Relaxed structures: Sb2Te2Se on antimonene

In the stack, the two sheets are strained by up to about 3% to share a cell.

The stack (Sb28Se7Te14), relaxed in r2SCAN+rVV10:
49
Lattice="10.9255 0 0 5.4628 9.4618 0 0 0 26.3465" pbc="T T F"
Sb 10.918 0.002 7.034
Sb 3.92 1.365 7.007
Sb 7.808 2.721 7.015
Sb 11.711 4.021 7.009
Sb 4.674 5.394 7.006
Sb 8.551 6.768 6.997
Sb 12.508 8.113 7.001
Sb 6.263 0.901 8.619
Sb 10.13 2.256 8.647
Sb 3.125 3.599 8.64
Sb 7.007 4.967 8.633
Sb 10.912 6.302 8.57
Sb 14.833 7.633 8.636
Sb 7.82 9.034 8.622
Te 4.967 1.076 12.237
Te 12.031 2.425 12.218
Te 8.121 3.767 12.226
Te 4.22 5.132 12.22
Te 7.326 7.799 12.236
Te 14.344 9.198 12.224
Te 11.25 6.486 12.273
Sb 0.308 0.173 13.996
Sb 7.341 1.523 13.993
Sb 3.428 2.872 13.985
Sb 10.455 4.214 14.007
Sb 6.55 5.578 13.987
Sb 13.583 6.931 14.008
Sb 9.671 8.284 14.02
Se 2.646 0.618 15.815
Se 9.673 1.968 15.802
Se 5.769 3.318 15.842
Se 12.796 4.689 15.825
Se 8.903 6.023 15.825
Se 5.003 7.385 15.82
Se 12.009 8.73 15.818
Sb 4.997 1.076 17.642
Sb 8.105 3.778 17.645
Sb 4.214 5.121 17.64
Sb 11.234 6.477 17.642
Sb 7.336 7.829 17.646
Sb 12.018 2.427 17.652
Sb 14.356 9.175 17.652
Te 0.309 0.171 19.398
Te 7.332 1.52 19.399
Te 3.429 2.875 19.399
Te 10.457 4.225 19.4
Te 6.556 5.573 19.4
Te 13.58 6.932 19.4
Te 9.672 8.279 19.402
